Relaxed crystal structures

SmAlSF4 (P63/mmc), relaxed in r2SCAN+rVV10:
{"group": "P6_3/mmc", "cell": {"a": 3.963, "c": 14.005}, "sites": [["Sm", "2a", 0, 0, 0], ["Al", "2c", "1/3", "2/3", 0.25], ["S", "2b", 0, 0, 0.25], ["F", "4f", "1/3", "2/3", 0.1248], ["F", "4f", "1/3", "2/3", 0.548]]}

SmAlSF4 (C2/m), relaxed in r2SCAN+rVV10:
{"group": "C2/m", "cell": {"a": 17.047, "b": 3.695, "c": 6.834, "beta": 95.79}, "sites": [["Sm", "4i", 0.6725, 0, 0.3075], ["S", "4i", 0.2842, 0, 0.2903], ["Al", "2a", 0, 0, 0], ["Al", "2c", 0, 0, 0.5], ["F", "2b", 0, 0.5, 0], ["F", "2d", 0, 0.5, 0.5], ["F", "4i", 0.9705, 0, 0.2424], ["F", "4i", 0.102, 0, 0.0943], ["F", "4i", 0.0996, 0, 0.4509]]}

SmAlSF4 (P63/mmc), relaxed in r2SCAN+rVV10:
{"group": "P6_3/mmc", "cell": {"a": 4.01, "c": 16.157}, "sites": [["Sm", "2a", 0, 0, 0], ["Al", "2b", 0, 0, 0.25], ["S", "2c", "1/3", "2/3", 0.25], ["F", "4e", 0, 0, 0.1387], ["F", "4f", "1/3", "2/3", 0.5299]]}

SmAlSF4 (C2/m), relaxed in r2SCAN+rVV10:
{"group": "C2/m", "cell": {"a": 74.705, "b": 3.697, "c": 6.985, "beta": 89.99}, "sites": [["Al", "2a", 0, 0, 0], ["Al", "2c", 0, 0, 0.5], ["Al", "4i", 0.0474, 0, 0.9996], ["Al", "4i", 0.0468, 0, 0.4999], ["Al", "4i", 0.0951, 0, 1.0012], ["Al", "4i", 0.0933, 0, 0.5009], ["F", "2b", 0, 0.5, 0], ["F", "2d", 0, 0.5, 0.5], ["F", "4i", 0.5475, 0, 0.9995], ["F", "4i", 0.5468, 0, 0.4997], ["F", "4i", 0.5956, 0, 1.0091], ["F", "4i", 0.5935, 0, 0.4925], ["F", "4i", 0.9953, 0, 0.2501], ["F", "4i", 0.0237, 0, 0.0488], ["F", "4i", 0.0234, 0, 0.4492], ["F", "4i", 0.0517, 0, 0.2504], ["F", "4i", 0.0423, 0, 0.7504], ["F", "4i", 0.0711, 0, 0.9486], ["F", "4i", 0.0701, 0, 0.5542], ["F", "4i", 0.088, 0, 0.2479], ["F", "4i", 0.0987, 0, 0.7494], ["F", "4i", 0.1186, 0, 0.0738], ["F", "4i", 0.1158, 0, 0.4205], ["Sm", "4i", 0.6326, 0, 0.2949], ["S", "4i", 0.6338, 0, 0.6848], ["Sm", "4i", 0.1584, 0, 0.7806], ["S", "4i", 0.1587, 0, 0.3609], ["F", "4i", 0.6572, 0, 0.0242], ["Sm", "4i", 0.685, 0, 0.2283], ["S", "4i", 0.685, 0, 0.6482], ["F", "4i", 0.1845, 0, 0.0084], ["Sm", "4i", 0.2108, 0, 0.7735], ["S", "4i", 0.2109, 0, 0.3556], ["F", "4i", 0.7108, 0, 0.0002], ["Sm", "4i", 0.737, 0, 0.2269], ["S", "4i", 0.737, 0, 0.6453], ["F", "4i", 0.2369, 0, 0.0024]]}

SmAlSF4 (Amm2), relaxed in r2SCAN+rVV10:
{"group": "Amm2", "cell": {"a": 3.7, "b": 3.693, "c": 156.915}, "sites": [["Al", "2a", 0, 0, 0], ["Al", "2a", 0, 0, 0.0227], ["Al", "2a", 0, 0, 0.0454], ["Al", "2a", 0, 0, 0.0682], ["Al", "2a", 0, 0, 0.0909], ["Al", "2a", 0, 0, 0.1136], ["Al", "2a", 0, 0, 0.1363], ["Al", "2a", 0, 0, 0.159], ["Al", "2a", 0, 0, 0.1817], ["Al", "2a", 0, 0, 0.2044], ["Al", "2a", 0, 0, 0.2271], ["F", "2b", 0.5, 0, 0.0001], ["F", "2b", 0.5, 0, 0.0225], ["F", "2b", 0.5, 0, 0.0453], ["F", "2b", 0.5, 0, 0.068], ["F", "2b", 0.5, 0, 0.0907], ["F", "2b", 0.5, 0, 0.1134], ["F", "2b", 0.5, 0, 0.1361], ["F", "2b", 0.5, 0, 0.1588], ["F", "2b", 0.5, 0, 0.1815], ["F", "2b", 0.5, 0, 0.2042], ["F", "2b", 0.5, 0, 0.227], ["F", "2a", 0, 0, 0.5001], ["F", "2a", 0, 0, 0.5225], ["F", "2a", 0, 0, 0.5453], ["F", "2a", 0, 0, 0.568], ["F", "2a", 0, 0, 0.5907], ["F", "2a", 0, 0, 0.6134], ["F", "2a", 0, 0, 0.6361], ["F", "2a", 0, 0, 0.6588], ["F", "2a", 0, 0, 0.6815], ["F", "2a", 0, 0, 0.7042], ["F", "2a", 0, 0, 0.7268], ["F", "2a", 0, 0, 0.0113], ["F", "2a", 0, 0, 0.034], ["F", "2a", 0, 0, 0.0567], ["F", "2a", 0, 0, 0.0794], ["F", "2a", 0, 0, 0.1021], ["F", "2a", 0, 0, 0.1248], ["F", "2a", 0, 0, 0.1475], ["F", "2a", 0, 0, 0.1702], ["F", "2a", 0, 0, 0.1929], ["F", "2a", 0, 0, 0.2156], ["F", "2a", 0, 0, 0.2385], ["F", "2b", 0.5, 0, 0.7406], ["F", "2a", 0, 0, 0.285], ["F", "2b", 0.5, 0, 0.785], ["F", "2a", 0, 0, 0.3306], ["F", "2b", 0.5, 0, 0.8306], ["F", "2a", 0, 0, 0.3762], ["F", "2b", 0.5, 0, 0.8762], ["F", "2a", 0, 0, 0.4219], ["F", "2b", 0.5, 0, 0.9219], ["F", "2a", 0, 0, 0.4679], ["F", "2b", 0.5, 0, 0.9679], ["Sm", "2b", 0.5, 0, 0.2483], ["Sm", "2b", 0.5, 0, 0.295], ["Sm", "2b", 0.5, 0, 0.3406], ["Sm", "2b", 0.5, 0, 0.3862], ["Sm", "2b", 0.5, 0, 0.4318], ["Sm", "2b", 0.5, 0, 0.4773], ["Sm", "2a", 0, 0, 0.7746], ["Sm", "2a", 0, 0, 0.8202], ["Sm", "2a", 0, 0, 0.8657], ["Sm", "2a", 0, 0, 0.9113], ["Sm", "2a", 0, 0, 0.9565], ["S", "2a", 0, 0, 0.7561], ["S", "2a", 0, 0, 0.8013], ["S", "2a", 0, 0, 0.8469], ["S", "2a", 0, 0, 0.8925], ["S", "2a", 0, 0, 0.9381], ["S", "2a", 0, 0, 0.9848], ["S", "2b", 0.5, 0, 0.2687], ["S", "2b", 0.5, 0, 0.3143], ["S", "2b", 0.5, 0, 0.3599], ["S", "2b", 0.5, 0, 0.4055], ["S", "2b", 0.5, 0, 0.4513]]}

SmAlSF4 (P-42m), relaxed in r2SCAN+rVV10:
{"group": "P-42m", "cell": {"a": 5.242, "c": 28.564}, "sites": [["F", "1a", 0, 0, 0], ["F", "1d", 0.5, 0.5, 0], ["F", "2e", 0.5, 0, 0], ["Sm", "4n", 0.2508, 0.2508, 0.0561], ["S", "4n", 0.2468, 0.2468, 0.9107], ["S", "4n", 0.2607, 0.2607, 0.1607], ["Sm", "4n", 0.2355, 0.2355, 0.8067], ["F", "2g", 0, 0, 0.2417], ["F", "4m", 0, 0.5, 0.2505], ["Al", "4m", 0, 0.5, 0.3131], ["F", "4n", 0.2504, 0.2504, 0.3142], ["F", "4n", 0.2559, 0.2559, 0.6876], ["F", "4m", 0, 0.5, 0.3754], ["Al", "4m", 0, 0.5, 0.4377], ["F", "4n", 0.25, 0.25, 0.4377], ["F", "4n", 0.25, 0.25, 0.5623], ["F", "2f", 0.5, 0, 0.5]]}

SmAlSF4 (P-1), relaxed in r2SCAN+rVV10:
{"group": "P-1", "cell": {"a": 4.551, "b": 5.14, "c": 8.707, "alpha": 87.87, "beta": 89.74, "gamma": 89.8}, "sites": [["Al", "1a", 0, 0, 0], ["Al", "1e", 0.5, 0.5, 0], ["F", "2i", 0.1832, 0.3082, 0.9441], ["F", "2i", 0.3172, 0.8074, 0.9461], ["F", "2i", 0.1093, 0.0366, 0.1907], ["F", "2i", 0.3897, 0.4973, 0.1928], ["Sm", "2i", 0.7521, 0.2596, 0.3498], ["S", "2i", 0.2511, 0.2472, 0.5342]]}

SmSF (Cmme), relaxed in r2SCAN+rVV10:
{"group": "Cmme", "cell": {"a": 7.275, "b": 6.637, "c": 5.676}, "sites": [["S", "4a", 0.25, 0, 0], ["Sm", "4g", 0, 0.25, 0.2243], ["F", "4d", 0, 0, 0.5]]}

SmAlSF4 (Cmcm), relaxed in r2SCAN+rVV10:
{"group": "Cmcm", "cell": {"a": 3.7, "b": 20.639, "c": 5.16}, "sites": [["Sm", "4c", 0, 0.3216, 0.25], ["Al", "4c", 0, 0.062, 0.25], ["S", "4c", 0, 0.7259, 0.25], ["F", "4a", 0, 0, 0], ["F", "4c", 0, 0.5609, 0.25], ["F", "8f", 0, 0.1202, 0.5066]]}

SmAlSF4 (Pm), relaxed in r2SCAN+rVV10:
{"group": "Pm", "cell": {"a": 41.919, "b": 3.697, "c": 6.961, "beta": 85.33}, "sites": [["Al", "1a", 0, 0, 0], ["Al", "1a", 0.0036, 0, 0.4983], ["Al", "1a", 0.0849, 0, 0.9565], ["Al", "1a", 0.0868, 0, 0.456], ["Al", "1a", 0.1574, 0, 0.1654], ["Al", "1a", 0.2284, 0, 0.8773], ["Al", "1a", 0.2294, 0, 0.3769], ["Al", "1a", 0.3121, 0, 0.8357], ["Al", "1a", 0.3137, 0, 0.335], ["Al", "1a", 0.3953, 0, 0.7964], ["Al", "1a", 0.3988, 0, 0.295], ["F", "1b", -0.0009, 0.5, 0.0088], ["F", "1b", 0.0033, 0.5, 0.4902], ["F", "1b", 0.0848, 0.5, 0.9559], ["F", "1b", 0.0867, 0.5, 0.456], ["F", "1b", 0.1574, 0.5, 0.1655], ["F", "1b", 0.2284, 0.5, 0.8773], ["F", "1b", 0.2295, 0.5, 0.3773], ["F", "1b", 0.3121, 0.5, 0.8357], ["F", "1b", 0.3137, 0.5, 0.3346], ["F", "1b", 0.3958, 0.5, 0.7879], ["F", "1b", 0.3997, 0.5, 0.3028], ["F", "1a", 0.013, 0, 0.2402], ["F", "1a", 0.9933, 0, 0.7514], ["F", "1a", 0.958, 0, 0.0937], ["F", "1a", 0.9633, 0, 0.438], ["F", "1a", 0.045, 0, 0.5347], ["F", "1a", 0.0428, 0, 0.9229], ["F", "1a", 0.076, 0, 0.2124], ["F", "1a", 0.096, 0, 0.7023], ["F", "1a", 0.1268, 0, -0.0004], ["F", "1a", 0.1281, 0, 0.3701], ["F", "1a", 0.1869, 0, 0.9626], ["F", "1a", 0.1878, 0, 0.3329], ["F", "1a", 0.2389, 0, 0.1214], ["F", "1a", 0.2189, 0, 0.6315], ["F", "1a", 0.2714, 0, 0.4097], ["F", "1a", 0.2703, 0, 0.8015], ["F", "1a", 0.304, 0, 0.0906], ["F", "1a", 0.3216, 0, 0.5821], ["F", "1a", 0.3539, 0, 0.8708], ["F", "1a", 0.3559, 0, 0.262], ["F", "1a", 0.3858, 0, 0.5479], ["F", "1a", 0.4054, 0, 0.0398], ["F", "1a", 0.4408, 0, 0.3471], ["F", "1a", 0.4356, 0, 0.6966], ["Sm", "1b", 0.4659, 0.5, 0.5565], ["S", "1b", 0.468, 0.5, 0.946], ["Sm", "1a", 0.5121, 0, 0.0194], ["S", "1a", 0.5125, 0, 0.5992], ["F", "1b", 0.5101, 0.5, 0.2637], ["Sm", "1b", 0.5596, 0.5, 0.4441], ["S", "1b", 0.5596, 0.5, 0.8638], ["F", "1a", 0.5589, 0, 0.2244], ["Sm", "1a", 0.6059, 0, 0.9663], ["S", "1a", 0.606, 0, 0.5484], ["F", "1b", 0.6059, 0.5, 0.1932], ["Sm", "1b", 0.6528, 0.5, 0.3972], ["S", "1b", 0.6527, 0.5, 0.8156], ["F", "1a", 0.6527, 0, 0.1728], ["Sm", "1a", 0.6994, 0, 0.9203], ["S", "1a", 0.6994, 0, 0.5022], ["F", "1b", 0.6994, 0.5, 0.1456], ["Sm", "1b", 0.7461, 0.5, 0.3514], ["S", "1b", 0.7461, 0.5, 0.7699], ["F", "1a", 0.7462, 0, 0.127], ["Sm", "1a", 0.793, 0, 0.8746], ["S", "1a", 0.7928, 0, 0.4569], ["F", "1b", 0.793, 0.5, 0.1014], ["Sm", "1b", 0.8393, 0.5, 0.307], ["S", "1b", 0.8392, 0.5, 0.7267], ["F", "1a", 0.8399, 0, 0.0866], ["Sm", "1a", 0.8868, 0, 0.8357], ["S", "1a", 0.8864, 0, 0.4159], ["F", "1b", 0.8887, 0.5, 0.0781], ["Sm", "1b", 0.933, 0.5, 0.3277], ["S", "1b", 0.9308, 0.5, 0.7191]]}

SmAlSF4 (P21/c), relaxed in r2SCAN+rVV10:
{"group": "P2_1/c", "cell": {"a": 12.91, "b": 6.902, "c": 9.592, "beta": 103.05}, "sites": [["Sm", "4e", 0.0708, 0.2469, 0.4755], ["Sm", "4e", 0.209, 0.6381, 0.7939], ["Al", "4e", 0.3261, 0.1233, 0.9821], ["Al", "4e", 0.4982, 0.627, 0.7499], ["S", "4e", 0.0157, 0.0537, 0.198], ["S", "4e", 0.1415, 0.6266, 0.0518], ["F", "4e", 0.2326, 0.1938, 0.3937], ["F", "4e", 0.2369, 0.1002, 0.1064], ["F", "4e", 0.2519, 0.5612, 0.3775], ["F", "4e", 0.3891, 0.6016, 0.8335], ["F", "4e", 0.3993, 0.1565, 0.8472], ["F", "4e", 0.4069, 0.194, 0.5888], ["F", "4e", 0.412, 0.5594, 0.5796], ["F", "4e", 0.4629, 0.6217, 0.2144]]}
